Relaxed crystal structures

Li2Ni3AsO8 (R-3), relaxed in r2SCAN+U:
{"group": "R-3", "cell": {"a": 5.736, "c": 14.098}, "sites": [["Li", "6c", 0, 0, 0.368], ["Ni", "9d", 0.5, 0, 0.5], ["As", "3a", 0, 0, 0], ["O", "6c", 0, 0, 0.23], ["O", "18f", 0.0385, 0.492, 0.7454]]}

Zn2Ni3TeO8 (R-3m), relaxed in r2SCAN+U:
{"group": "R-3m", "cell": {"a": 5.915, "c": 15.148}, "sites": [["Zn", "6c", 0, 0, 0.3584], ["Ni", "9d", 0.5, 0, 0.5], ["Te", "3a", 0, 0, 0], ["O", "6c", 0, 0, 0.2335], ["O", "18h", 0.1518, 0.8482, 0.0772]]}

K2LiNi3O8 (R-3m), relaxed in r2SCAN+U:
{"group": "R-3m", "cell": {"a": 5.623, "c": 18.636}, "sites": [["K", "6c", 0, 0, 0.1613], ["Li", "3a", 0, 0, 0], ["Ni", "9e", 0.5, 0, 0], ["O", "6c", 0, 0, 0.3852], ["O", "18h", 0.1559, 0.8441, 0.7193]]}

ZnNi3GaRuO8 (R3m), relaxed in r2SCAN+U:
{"group": "R3m", "cell": {"a": 5.86, "c": 14.761}, "sites": [["Ga", "3a", 0, 0, 0.372], ["Zn", "3a", 0, 0, 0.6422], ["Ru", "3a", 0, 0, 0.003], ["Ni", "9b", 0.4997, 0.5003, 0.5056], ["O", "3a", 0, 0, 0.2465], ["O", "3a", 0, 0, 0.771], ["O", "9b", 0.1594, 0.8406, 0.0849], ["O", "9b", 0.8471, 0.1529, 0.926]]}

Li2Ni3IrO8 (C2/m), relaxed in r2SCAN+U:
{"group": "C2/m", "cell": {"a": 10.203, "b": 5.841, "c": 6.028, "beta": 128}, "sites": [["Ir", "2a", 0, 0, 0], ["Ni", "4e", 0.25, 0.25, 0], ["Ni", "2c", 0, 0, 0.5], ["Li", "4i", 0.3754, 0, 0.6513], ["O", "4i", 0.2383, 0, 0.7878], ["O", "4i", 0.2356, 0, 0.2345], ["O", "8j", 0.0149, 0.2277, 0.7747]]}

Li2Ni3RhO8 (C2/m), relaxed in r2SCAN+U:
{"group": "C2/m", "cell": {"a": 10.296, "b": 5.666, "c": 5.797, "beta": 126.06}, "sites": [["Rh", "2a", 0, 0, 0], ["Ni", "4e", 0.25, 0.25, 0], ["Ni", "2c", 0, 0, 0.5], ["Li", "4i", 0.3654, 0, 0.6159], ["O", "4i", 0.2271, 0, 0.7586], ["O", "4i", 0.2333, 0, 0.2059], ["O", "8j", 0.0032, 0.2233, 0.7403]]}

LiNi3Fe2O8 (R-3m), relaxed in r2SCAN+U:
{"group": "R-3m", "cell": {"a": 5.783, "c": 14.059}, "sites": [["Fe", "6c", 0, 0, 0.3851], ["Ni", "9d", 0.5, 0, 0.5], ["Li", "3a", 0, 0, 0], ["O", "6c", 0, 0, 0.2543], ["O", "18h", 0.1534, 0.8466, 0.0951]]}

Na2Ni3RuO8 (C2/m), relaxed in r2SCAN+U:
{"group": "C2/m", "cell": {"a": 10.164, "b": 5.823, "c": 6.308, "beta": 119.63}, "sites": [["Ru", "2a", 0, 0, 0], ["Ni", "2b", 0, 0.5, 0], ["Ni", "4e", 0.25, 0.25, 0], ["Na", "4f", 0.25, 0.25, 0.5], ["O", "4i", 0.2184, 0, 0.1882], ["O", "4i", 0.7151, 0, 0.1706], ["O", "8j", 0.9878, 0.257, 0.1891]]}

Na2Ni3RuO8 (P-1), relaxed in r2SCAN+U:
{"group": "P-1", "cell": {"a": 5.825, "b": 5.809, "c": 6.315, "alpha": 113.96, "beta": 115.98, "gamma": 60.69}, "sites": [["Ru", "1a", 0, 0, 0], ["Ni", "1d", 0.5, 0, 0], ["Ni", "1c", 0, 0.5, 0], ["Ni", "1e", 0.5, 0.5, 0], ["Na", "1g", 0, 0.5, 0.5], ["Na", "1f", 0.5, 0, 0.5], ["O", "2i", 0.2017, 0.2397, 0.1951], ["O", "2i", 0.7427, 0.193, 0.1865], ["O", "2i", 0.2597, 0.7266, 0.1899], ["O", "2i", 0.725, 0.7141, 0.1642]]}

Li2Ni3RuO8 (P1), relaxed in r2SCAN+U:
{"group": "P1", "cell": {"a": 4.881, "b": 5.243, "c": 5.572, "alpha": 92.71, "beta": 106.01, "gamma": 92.31}, "sites": [["Ru", "1a", 0, 0, 0], ["Ni", "1a", 0.5141, 0.2347, 0.3851], ["Ni", "1a", 0.4883, 0.7426, 0.6207], ["Ni", "1a", 0.0202, 0.496, 0.746], ["Li", "1a", 0.5358, 0.7429, 0.1346], ["Li", "1a", -0.0216, 0.4783, 0.244], ["O", "1a", 0.2149, 0.3227, 0.0332], ["O", "1a", 0.768, 0.1071, 0.1827], ["O", "1a", 0.2762, 0.9098, 0.2935], ["O", "1a", 0.7283, 0.5739, 0.456], ["O", "1a", 0.2689, 0.4309, 0.5485], ["O", "1a", 0.7332, 0.0539, 0.691], ["O", "1a", 0.2457, 0.8262, 0.8248], ["O", "1a", 0.7997, 0.6478, 0.9431]]}

Li2Ni3RuO8 (P-1), relaxed in r2SCAN+U:
{"group": "P-1", "cell": {"a": 5.837, "b": 5.794, "c": 5.791, "alpha": 117.6, "beta": 118.72, "gamma": 59.81}, "sites": [["Ru", "1a", 0, 0, 0], ["Ni", "1d", 0.5, 0, 0], ["Ni", "1c", 0, 0.5, 0], ["Ni", "1e", 0.5, 0.5, 0], ["Li", "1g", 0, 0.5, 0.5], ["Li", "1f", 0.5, 0, 0.5], ["O", "2i", 0.2059, 0.2521, 0.2252], ["O", "2i", 0.7442, 0.2092, 0.2078], ["O", "2i", 0.2694, 0.7401, 0.2188], ["O", "2i", 0.733, 0.7245, 0.1899]]}

Li2Ni3RuO8 (Cm), relaxed in r2SCAN+U:
{"group": "Cm", "cell": {"a": 10.084, "b": 5.823, "c": 5.829, "beta": 126.44}, "sites": [["Ru", "2a", 0, 0, 0], ["Ni", "4b", 0.2557, 0.2529, -0.0072], ["Li", "2a", 0.0013, 0, 0.4901], ["Ni", "2a", 0.3838, 0, 0.6468], ["Li", "2a", 0.6274, 0, 0.3338], ["O", "2a", 0.2538, 0, 0.7813], ["O", "2a", 0.7595, 0, 0.1956], ["O", "2a", 0.2476, 0, 0.2473], ["O", "2a", 0.77, 0, 0.7436], ["O", "4b", 0.0178, 0.2368, 0.7694], ["O", "4b", 0.9907, 0.231, 0.2143]]}
